Relaxed structures from a DFT study of Si at the Σ11 (113)[1-10] symmetric tilt grain boundary in fcc Rh

They can include metastable forms and reference structures, such as a clean host or a free molecule. Learned potentials proposed many of the starting structures, and made any amorphous part.

A slab (Rh167Si), relaxed in r2SCAN with the first 21 atoms held:
168
Lattice="9.4061 4.4566 0 0 8.9132 0 0 0 39.15" pbc="T T F"
Rh 1.341 5.662 18.885
Rh 4.028 5.662 18.885
Rh 6.716 5.662 18.885
Rh 9.403 5.662 18.885
Rh 2.685 10.119 18.885
Rh 5.372 10.119 18.885
Rh 8.059 10.119 18.885
Rh 1.341 3.236 20.149
Rh 4.028 3.236 20.149
Rh 6.716 3.236 20.149
Rh 2.685 7.693 20.149
Rh 5.372 7.693 20.149
Rh 8.059 7.693 20.149
Rh 9.403 12.149 20.149
Rh 1.341 5.663 21.413
Rh 4.028 5.664 21.413
Rh 6.716 5.664 21.413
Rh 9.403 5.664 21.413
Rh 2.685 10.12 21.413
Rh 5.372 10.12 21.413
Rh 8.059 10.12 21.413
Rh 1.339 5.7 6.479
Rh 4.027 5.7 6.479
Rh 6.714 5.7 6.479
Rh 9.402 5.7 6.479
Rh 2.683 10.157 6.479
Rh 5.371 10.157 6.479
Rh 8.058 10.157 6.479
Rh 1.341 3.255 7.442
Rh 4.028 3.255 7.442
Rh 6.716 3.255 7.442
Rh 2.685 7.712 7.442
Rh 5.372 7.712 7.442
Rh 8.06 7.712 7.442
Rh 9.403 12.168 7.442
Rh 1.34 0.79 8.648
Rh 2.684 5.247 8.648
Rh 5.372 5.247 8.648
Rh 8.059 5.247 8.648
Rh 4.028 9.704 8.648
Rh 6.715 9.703 8.648
Rh 9.403 9.704 8.648
Rh 2.684 2.835 9.777
Rh 5.371 2.835 9.777
Rh 1.34 7.292 9.777
Rh 4.028 7.292 9.777
Rh 6.715 7.292 9.777
Rh 9.402 7.292 9.777
Rh 8.059 11.748 9.777
Rh 1.341 4.864 10.914
Rh 4.028 4.864 10.914
Rh 6.716 4.864 10.914
Rh 9.403 4.864 10.914
Rh 2.685 9.32 10.914
Rh 5.372 9.32 10.914
Rh 8.059 9.32 10.913
Rh 1.34 2.433 12.053
Rh 4.027 2.433 12.053
Rh 2.683 6.889 12.053
Rh 5.371 6.889 12.053
Rh 8.058 6.889 12.053
Rh 6.715 11.346 12.053
Rh 9.402 11.346 12.053
Rh 2.683 4.458 13.218
Rh 5.371 4.457 13.218
Rh 8.058 4.457 13.218
Rh 1.339 8.914 13.218
Rh 4.027 8.914 13.218
Rh 6.714 8.914 13.218
Rh 9.402 8.914 13.218
Rh 2.683 2.026 14.352
Rh 1.339 6.482 14.352
Rh 4.027 6.482 14.352
Rh 6.714 6.482 14.352
Rh 9.402 6.482 14.352
Rh 5.371 10.939 14.352
Rh 8.058 10.939 14.352
Rh 1.34 4.048 15.505
Rh 4.027 4.048 15.504
Rh 6.715 4.048 15.505
Rh 2.684 8.505 15.505
Rh 5.371 8.504 15.505
Rh 8.059 8.504 15.504
Rh 9.402 12.961 15.505
Rh 1.34 1.623 16.642
Rh 2.683 6.08 16.642
Rh 5.371 6.079 16.643
Rh 8.059 6.08 16.642
Rh 4.028 10.537 16.642
Rh 6.715 10.536 16.643
Rh 9.402 10.537 16.642
Rh 2.684 3.644 17.821
Rh 5.371 3.643 17.822
Rh 1.34 8.101 17.821
Rh 4.028 8.101 17.821
Rh 6.715 8.1 17.822
Rh 9.402 8.101 17.822
Rh 8.059 12.557 17.821
Rh 2.684 3.646 22.472
Rh 5.371 3.646 22.474
Rh 1.34 8.102 22.475
Rh 4.028 8.101 22.473
Rh 6.714 8.103 22.474
Rh 9.401 8.103 22.471
Rh 8.057 12.557 22.473
Rh 1.34 1.625 23.654
Rh 2.685 6.083 23.658
Rh 5.374 6.084 23.657
Rh 8.058 6.081 23.653
Rh 4.028 10.538 23.654
Rh 6.712 10.541 23.657
Rh 9.401 10.54 23.658
Rh 1.34 4.051 24.795
Rh 4.027 4.052 24.793
Rh 6.717 4.053 24.798
Rh 2.683 8.508 24.799
Rh 5.37 8.51 24.798
Rh 8.06 8.509 24.793
Rh 9.403 12.965 24.799
Rh 2.682 2.026 25.933
Rh 1.34 6.485 25.939
Rh 4.027 6.483 25.937
Rh 6.715 6.486 25.936
Rh 9.403 6.483 25.932
Rh 5.37 10.942 25.936
Rh 8.057 10.94 25.937
Rh 2.686 4.456 27.093
Rh 5.374 4.462 27.095
Rh 8.059 4.457 27.098
Rh 1.339 8.918 27.107
Rh 4.026 8.914 27.098
Rh 6.712 8.919 27.096
Rh 9.399 8.913 27.094
Rh 1.34 2.441 28.23
Rh 4.049 2.43 28.21
Rh 2.688 6.891 28.243
Rh 5.372 6.888 28.245
Rh 8.038 6.886 28.21
Rh 6.715 11.345 28.246
Rh 9.398 11.348 28.244
Rh 0 0.418 29.375
Rh 1.34 4.875 29.366
Rh 4.029 4.86 29.371
Rh 6.713 4.858 29.379
Rh 2.68 9.331 29.375
Rh 5.375 9.314 29.38
Rh 8.058 9.315 29.37
Rh 2.685 2.819 30.486
Rh 5.353 2.814 30.525
Rh 1.34 7.279 30.515
Rh 4.031 7.284 30.506
Rh 6.735 7.271 30.525
Rh 9.402 7.276 30.488
Rh 8.056 11.74 30.507
Rh 0.012 5.29 31.701
Rh 2.671 5.291 31.699
Rh 5.35 5.266 31.715
Rh 8.052 5.269 31.695
Rh 4.036 9.726 31.695
Rh 6.74 9.722 31.717
Rh 1.342 0.88 31.767
Si 1.342 3.323 32.451
Rh 3.975 3.251 32.694
Rh 6.711 3.267 32.678
Rh 2.689 7.745 32.682
Rh 5.375 7.725 32.678
Rh 8.109 7.706 32.695
Rh 9.398 12.201 32.683

A slab (Rh168Si), relaxed in r2SCAN with the first 21 atoms held:
169
Lattice="9.4061 4.4566 0 0 8.9132 0 0 0 39.15" pbc="T T F"
Rh 1.341 5.662 18.885
Rh 4.028 5.662 18.885
Rh 6.716 5.662 18.885
Rh 9.403 5.662 18.885
Rh 2.685 10.119 18.885
Rh 5.372 10.119 18.885
Rh 8.059 10.119 18.885
Rh 1.341 3.236 20.149
Rh 4.028 3.236 20.149
Rh 6.716 3.236 20.149
Rh 2.685 7.693 20.149
Rh 5.372 7.693 20.149
Rh 8.059 7.693 20.149
Rh 9.403 12.149 20.149
Rh 1.341 5.663 21.413
Rh 4.028 5.664 21.413
Rh 6.716 5.664 21.413
Rh 9.403 5.664 21.413
Rh 2.685 10.12 21.413
Rh 5.372 10.12 21.413
Rh 8.059 10.12 21.413
Si 2.685 3.799 5.691
Rh 2.685 1.332 6.372
Rh 1.33 5.683 6.415
Rh 4.039 5.683 6.415
Rh 6.711 5.704 6.473
Rh 9.369 5.697 6.455
Rh 5.406 10.153 6.455
Rh 8.064 10.16 6.472
Rh 6.741 3.262 7.445
Rh -0.001 7.73 7.447
Rh 2.685 7.724 7.419
Rh 5.372 7.73 7.448
Rh 8.036 7.719 7.446
Rh 1.274 3.245 7.478
Rh 4.096 3.245 7.478
Rh 1.35 0.811 8.614
Rh 0.001 5.261 8.645
Rh 2.684 5.258 8.634
Rh 5.367 5.261 8.645
Rh 8.059 5.262 8.645
Rh 4.019 9.723 8.614
Rh 6.717 9.719 8.645
Rh 2.685 2.839 9.793
Rh 5.39 2.841 9.809
Rh 1.342 7.303 9.759
Rh 4.026 7.303 9.76
Rh 6.711 7.298 9.78
Rh 9.384 7.298 9.809
Rh 8.063 11.754 9.779
Rh 1.344 4.871 10.907
Rh 4.025 4.871 10.908
Rh 6.715 4.871 10.92
Rh 9.404 4.87 10.909
Rh 2.685 9.33 10.897
Rh 5.371 9.327 10.908
Rh 8.06 9.328 10.921
Rh 0.001 6.896 12.05
Rh 2.684 6.899 12.045
Rh 1.337 2.44 12.057
Rh 4.03 2.44 12.057
Rh 5.367 6.896 12.051
Rh 8.051 6.894 12.066
Rh 6.723 11.351 12.066
Rh 2.683 4.465 13.217
Rh 5.368 4.464 13.219
Rh 8.062 4.463 13.213
Rh 1.343 8.921 13.212
Rh 4.024 8.921 13.212
Rh 6.711 8.921 13.214
Rh 9.405 8.921 13.22
Rh 2.683 2.031 14.353
Rh 1.341 6.488 14.35
Rh 4.026 6.488 14.35
Rh 6.713 6.487 14.352
Rh 9.403 6.487 14.354
Rh 5.37 10.944 14.354
Rh 8.06 10.944 14.351
Rh 1.34 4.053 15.505
Rh 4.027 4.052 15.505
Rh 6.716 4.053 15.505
Rh 2.684 8.51 15.502
Rh 5.371 8.508 15.502
Rh 8.058 8.509 15.505
Rh 9.403 12.965 15.503
Rh 1.339 1.626 16.643
Rh 2.683 6.083 16.642
Rh 5.372 6.083 16.641
Rh 8.058 6.083 16.642
Rh 4.029 10.539 16.642
Rh 6.716 10.54 16.642
Rh 9.402 10.54 16.642
Rh 2.684 3.645 17.823
Rh 5.371 3.645 17.823
Rh 1.34 8.102 17.821
Rh 4.027 8.102 17.821
Rh 6.715 8.102 17.82
Rh 9.403 8.102 17.823
Rh 8.059 12.559 17.82
Rh 2.683 3.645 22.473
Rh 5.37 3.646 22.473
Rh 1.34 8.102 22.473
Rh 4.027 8.102 22.474
Rh 6.714 8.102 22.473
Rh 9.402 8.102 22.473
Rh 8.058 12.559 22.473
Rh 1.34 1.626 23.656
Rh 2.683 6.083 23.656
Rh 5.371 6.083 23.655
Rh 8.058 6.083 23.655
Rh 4.027 10.539 23.656
Rh 6.715 10.539 23.655
Rh 9.402 10.54 23.655
Rh 1.339 4.053 24.798
Rh 4.027 4.053 24.798
Rh 6.714 4.053 24.798
Rh 2.683 8.509 24.798
Rh 5.371 8.509 24.798
Rh 8.058 8.509 24.797
Rh 9.402 12.966 24.798
Rh 2.683 2.029 25.936
Rh 1.339 6.485 25.936
Rh 4.026 6.485 25.936
Rh 6.714 6.485 25.936
Rh 9.401 6.485 25.936
Rh 5.37 10.942 25.936
Rh 8.057 10.942 25.936
Rh 2.683 4.461 27.097
Rh 5.37 4.461 27.097
Rh 8.058 4.461 27.097
Rh 1.339 8.918 27.097
Rh 4.026 8.918 27.097
Rh 6.714 8.918 27.097
Rh 9.401 8.918 27.097
Rh 1.34 2.436 28.241
Rh 4.027 2.436 28.241
Rh 2.683 6.893 28.241
Rh 5.371 6.893 28.241
Rh 8.059 6.893 28.241
Rh 6.715 11.35 28.241
Rh 9.402 11.35 28.241
Rh 1.34 4.864 29.372
Rh 4.027 4.864 29.372
Rh 6.715 4.864 29.372
Rh 9.402 4.864 29.372
Rh 2.683 9.321 29.372
Rh 5.371 9.321 29.372
Rh 8.058 9.321 29.372
Rh 2.683 2.82 30.506
Rh 5.371 2.82 30.506
Rh 1.339 7.277 30.506
Rh 4.027 7.277 30.506
Rh 6.714 7.277 30.506
Rh 9.402 7.277 30.506
Rh 8.058 11.733 30.506
Rh 1.34 0.827 31.711
Rh 2.684 5.284 31.711
Rh 5.372 5.284 31.711
Rh 8.059 5.284 31.711
Rh 4.028 9.74 31.711
Rh 6.715 9.74 31.711
Rh 9.403 9.74 31.711
Rh 1.339 3.273 32.674
Rh 4.026 3.273 32.674
Rh 6.714 3.273 32.674
Rh 2.682 7.73 32.674
Rh 5.37 7.73 32.674
Rh 8.057 7.73 32.674
Rh 9.401 12.187 32.674

A slab (Rh167Si), relaxed in r2SCAN with the first 21 atoms held:
168
Lattice="9.4061 4.4566 0 0 8.9132 0 0 0 39.15" pbc="T T F"
Rh 1.341 5.662 18.885
Rh 4.028 5.662 18.885
Rh 6.716 5.662 18.885
Rh 9.403 5.662 18.885
Rh 2.685 10.119 18.885
Rh 5.372 10.119 18.885
Rh 8.059 10.119 18.885
Rh 1.341 3.236 20.149
Rh 4.028 3.236 20.149
Rh 6.716 3.236 20.149
Rh 2.685 7.693 20.149
Rh 5.372 7.693 20.149
Rh 8.059 7.693 20.149
Rh 9.403 12.149 20.149
Rh 1.341 5.663 21.413
Rh 4.028 5.664 21.413
Rh 6.716 5.664 21.413
Rh 9.403 5.664 21.413
Rh 2.685 10.12 21.413
Rh 5.372 10.12 21.413
Rh 8.059 10.12 21.413
Rh 0.056 1.349 6.488
Rh 2.622 1.352 6.488
Rh 1.339 5.503 6.472
Rh 4.034 5.702 6.479
Rh 6.727 5.722 6.475
Rh 5.358 10.18 6.476
Rh 8.051 10.159 6.48
Rh 4.01 3.266 7.448
Rh 6.725 3.255 7.441
Rh 5.362 7.712 7.441
Rh 8.077 7.721 7.447
Si 1.341 3.235 7.525
Rh 0.003 7.685 7.459
Rh 2.677 7.685 7.458
Rh 1.34 0.773 8.647
Rh 5.383 5.25 8.646
Rh 8.064 5.237 8.635
Rh 4.021 9.694 8.634
Rh 6.702 9.706 8.645
Rh 2.69 5.248 8.654
Rh 9.397 9.704 8.654
Rh 0.016 2.845 9.75
Rh 2.664 2.844 9.75
Rh 5.359 2.83 9.776
Rh 1.34 7.299 9.782
Rh 4.027 7.292 9.777
Rh 6.727 7.287 9.775
Rh 8.059 11.749 9.779
Rh 1.34 4.871 10.915
Rh 4.032 4.857 10.915
Rh 6.715 4.856 10.912
Rh 9.397 4.867 10.917
Rh 2.689 9.324 10.917
Rh 5.371 9.313 10.912
Rh 8.054 9.313 10.915
Rh 1.34 2.432 12.042
Rh 4.037 2.426 12.066
Rh 2.685 6.885 12.053
Rh 5.369 6.886 12.053
Rh 8.049 6.882 12.066
Rh 6.716 11.342 12.053
Rh 9.4 11.342 12.053
Rh 2.685 4.452 13.213
Rh 5.375 4.455 13.217
Rh 8.059 4.452 13.221
Rh 1.339 8.915 13.214
Rh 4.025 8.909 13.221
Rh 6.71 8.912 13.217
Rh 9.4 8.909 13.214
Rh 2.681 2.023 14.351
Rh 1.34 6.48 14.35
Rh 4.027 6.478 14.353
Rh 6.716 6.482 14.351
Rh 9.404 6.48 14.351
Rh 5.369 10.938 14.351
Rh 8.058 10.935 14.353
Rh 1.34 4.046 15.503
Rh 4.027 4.046 15.505
Rh 6.716 4.046 15.507
Rh 2.683 8.502 15.505
Rh 5.37 8.503 15.507
Rh 8.059 8.503 15.505
Rh 9.403 12.959 15.505
Rh 1.34 1.622 16.643
Rh 2.684 6.078 16.641
Rh 5.375 6.079 16.638
Rh 8.059 6.078 16.643
Rh 4.027 10.535 16.642
Rh 6.712 10.536 16.638
Rh 9.402 10.535 16.641
Rh 2.683 3.643 17.822
Rh 5.37 3.644 17.821
Rh 1.34 8.099 17.821
Rh 4.028 8.099 17.822
Rh 6.715 8.101 17.821
Rh 9.402 8.1 17.822
Rh 8.058 12.555 17.822
Rh 2.683 3.645 22.473
Rh 5.37 3.646 22.473
Rh 1.34 8.102 22.473
Rh 4.027 8.102 22.473
Rh 6.715 8.102 22.473
Rh 9.402 8.102 22.473
Rh 8.058 12.559 22.473
Rh 1.34 1.626 23.655
Rh 2.683 6.083 23.655
Rh 5.371 6.083 23.655
Rh 8.058 6.083 23.655
Rh 4.028 10.54 23.655
Rh 6.715 10.539 23.655
Rh 9.402 10.539 23.655
Rh 1.34 4.053 24.797
Rh 4.027 4.053 24.797
Rh 6.715 4.053 24.797
Rh 2.684 8.509 24.797
Rh 5.371 8.509 24.797
Rh 8.059 8.509 24.797
Rh 9.402 12.966 24.797
Rh 2.683 2.029 25.935
Rh 1.339 6.485 25.935
Rh 4.027 6.485 25.935
Rh 6.714 6.485 25.935
Rh 9.402 6.485 25.935
Rh 5.371 10.942 25.935
Rh 8.058 10.942 25.935
Rh 2.683 4.461 27.096
Rh 5.371 4.461 27.096
Rh 8.058 4.461 27.096
Rh 1.34 8.918 27.096
Rh 4.027 8.917 27.096
Rh 6.715 8.917 27.096
Rh 9.402 8.918 27.096
Rh 1.341 2.436 28.241
Rh 4.028 2.436 28.24
Rh 2.684 6.893 28.24
Rh 5.372 6.893 28.24
Rh 8.059 6.893 28.24
Rh 6.716 11.349 28.24
Rh 9.403 11.349 28.24
Rh 1.34 4.864 29.371
Rh 4.028 4.864 29.371
Rh 6.715 4.864 29.371
Rh 9.403 4.864 29.371
Rh 2.684 9.321 29.371
Rh 5.372 9.321 29.371
Rh 8.059 9.321 29.371
Rh 2.684 2.82 30.505
Rh 5.372 2.82 30.505
Rh 1.34 7.276 30.505
Rh 4.028 7.276 30.505
Rh 6.715 7.276 30.504
Rh 9.403 7.276 30.505
Rh 8.059 11.733 30.505
Rh 1.341 0.827 31.709
Rh 2.685 5.283 31.709
Rh 5.373 5.283 31.709
Rh 8.06 5.283 31.709
Rh 4.029 9.74 31.709
Rh 6.716 9.74 31.709
Rh 9.404 9.74 31.709
Rh 1.34 3.273 32.672
Rh 4.027 3.273 32.672
Rh 6.715 3.273 32.672
Rh 2.683 7.73 32.672
Rh 5.371 7.73 32.672
Rh 8.058 7.73 32.672
Rh 9.402 12.186 32.672
